Relaxed point defects in InGaP2 (P-4m2)

Each is one defect in a periodic cell, named by the atoms that it adds and removes. Nearby atoms may have rearranged, and its site needn't be the most stable one. Unless it was free, the lattice is the bulk crystal's, which may come from another functional.

Cu in place of one Ga atom (CuGa11In12P24, charge -1, atomic moments summing to 0.7 μB), loosely relaxed in r2SCAN:
48
Lattice="-4.002 -8.0039 -5.7177 4.002 -8.0039 5.7177 -8.0039 4.002 5.7177" pbc="T T T"
Ga -5.978 -6.005 -2.9
Ga -2.001 -9.945 -2.848
P -2 -11.99 -1.558
P -6.005 -7.996 -1.551
P -2.007 -7.915 -1.582
P -1.998 -4.086 -1.579
P -5.997 -4.011 -1.562
In -0.016 -15.961 0.018
In -0.008 -12.057 0.02
In -8.006 -7.991 0
In -3.976 -8.001 -0.019
In -0.031 -8.007 -0.028
In -7.977 -3.95 0.02
In -3.968 -3.993 -0.022
In -0.032 -3.983 -0.022
P -4.007 -10.002 1.549
P 0 -10.015 1.543
P -4.01 -5.999 1.544
P -0.004 -5.998 1.539
P 0.057 -14.015 1.615
P -8.002 -5.989 1.556
P -8.056 -2.007 1.618
P -3.997 -2 1.552
P 0 -1.986 1.551
Ga 1.988 -6.004 2.848
Cu -10.007 -1.996 2.825
Ga -6.026 -1.995 2.822
Ga 2.001 -10.061 2.874
Ga -6.006 -10.01 2.871
Ga -1.997 -10.015 2.858
Ga -6.001 -6.004 2.869
Ga -2.007 -6.006 2.85
Ga -1.999 -1.992 2.863
P -6.002 -12 4.188
P -6.002 -8.012 4.182
P -2.001 -8.007 4.159
P 1.998 -8.016 4.154
P -6.002 -3.997 4.167
P -2.003 -4.004 4.165
P -6.004 0.002 4.169
In -3.989 -8.057 5.744
In 0 -8.007 5.716
In -4.009 -4.011 5.721
In 0.001 -4.003 5.719
P -4.003 -6.015 7.272
P -0.011 -6.003 7.267
P -4.006 -1.998 7.27
Ga -2.004 -5.997 8.592

Cu in place of one Ga atom (CuGa11In12P24, charge +1, atomic moments summing to 1.8 μB), loosely relaxed in r2SCAN:
48
Lattice="-4.002 -8.0039 -5.7177 4.002 -8.0039 5.7177 -8.0039 4.002 5.7177" pbc="T T T"
Ga -6.012 -5.985 -2.861
P -2.024 -7.951 -1.662
P -2.009 -4.026 -1.666
P -2.006 -12.001 -1.553
P -6.012 -7.997 -1.575
P -6.004 -3.984 -1.555
In 0.004 -12.012 0.005
In -7.998 -7.994 0.007
In -3.99 -7.99 -0.03
In -7.999 -3.97 0.037
In -3.979 -4 -0.026
P -3.994 -9.987 1.534
P -0.014 -9.982 1.533
P -4.002 -5.996 1.526
P -0.016 -5.996 1.53
P -3.996 -1.995 1.524
P -0.019 -1.995 1.532
P 0.037 -13.989 1.63
P -7.997 -5.996 1.557
P -8.049 -1.985 1.638
Ga -10.014 -6.004 2.831
Cu -10.011 -1.989 2.828
Ga -5.991 -1.994 2.849
Ga -5.99 -9.983 2.857
Ga -2.004 -9.991 2.857
Ga -5.993 -6.001 2.859
Ga -2.015 -5.998 2.85
Ga -2.008 -1.996 2.857
P -5.983 -11.982 4.173
P -5.995 -7.997 4.18
P -2.006 -7.999 4.165
P 2.007 -7.983 4.162
P -5.998 -3.996 4.152
P -2.009 -3.997 4.15
P -5.992 0.008 4.155
In -7.988 -11.971 5.72
In -4 -8.006 5.745
In 0 -7.988 5.708
In -8.032 -3.984 5.659
In -3.998 -3.987 5.715
In -0.01 -3.988 5.713
In -8.032 0.005 5.665
P -3.987 -5.983 7.273
P -0.001 -5.987 7.255
P -3.997 -1.99 7.273
Ga -6.001 -5.977 8.545
Ga -6.011 -1.987 8.544
Ga -1.987 -5.986 8.588

Cu in place of one Ga atom (CuGa11In12P24, charge +3, atomic moments summing to 0.6 μB), loosely relaxed in r2SCAN:
48
Lattice="-4.002 -8.0039 -5.7177 4.002 -8.0039 5.7177 -8.0039 4.002 5.7177" pbc="T T T"
P -3.817 -6.581 -3.512
Ga -6.051 -6.08 -2.669
P -2.584 -7.808 -2.197
P -2.073 -3.897 -1.705
P -2.079 -11.919 -1.612
P -6.091 -8.123 -1.482
P -5.983 -4.021 -1.523
In -4.013 -12.007 0.038
In -4.052 -7.971 0.021
In -3.97 -3.973 -0.006
In -7.949 -3.957 0.055
P -0.106 -2.095 1.427
P -3.971 -9.988 1.537
P -7.985 -6.005 1.541
P -3.981 -5.977 1.536
P -3.957 -2.001 1.544
P -0.022 -10.051 1.609
P -0.043 -5.951 1.56
P -7.909 -2 1.666
Ga -10.077 -6.015 2.627
Ga -5.981 -10.022 2.842
Ga -5.979 -6.028 2.838
Cu -9.786 -1.769 2.841
Ga -2.043 -10.026 2.91
Ga -2.03 -6.037 2.901
Ga -2.008 -2.062 2.867
Ga -5.901 -2 2.868
P -6.005 -4.024 4.143
P -5.992 -0.001 4.144
P -5.927 -11.984 4.189
P -5.914 -8.029 4.157
P -1.983 -8.035 4.203
P 2.014 -7.889 4.198
P -1.995 -4.039 4.182
In -7.992 -7.678 5.436
In -8.07 -0.071 5.557
In -7.939 -12.011 5.682
In 0.019 -7.991 5.749
In -3.988 -3.997 5.719
In -3.965 -7.997 5.799
In -4.075 -0.038 5.77
In -7.748 -3.991 5.915
P -3.947 -5.967 7.305
P 0.081 -6 7.297
P -4.004 -2.017 7.305
Ga -1.929 -5.985 8.599
Ga -5.932 -5.855 8.588
Ga -6.003 -1.944 8.561
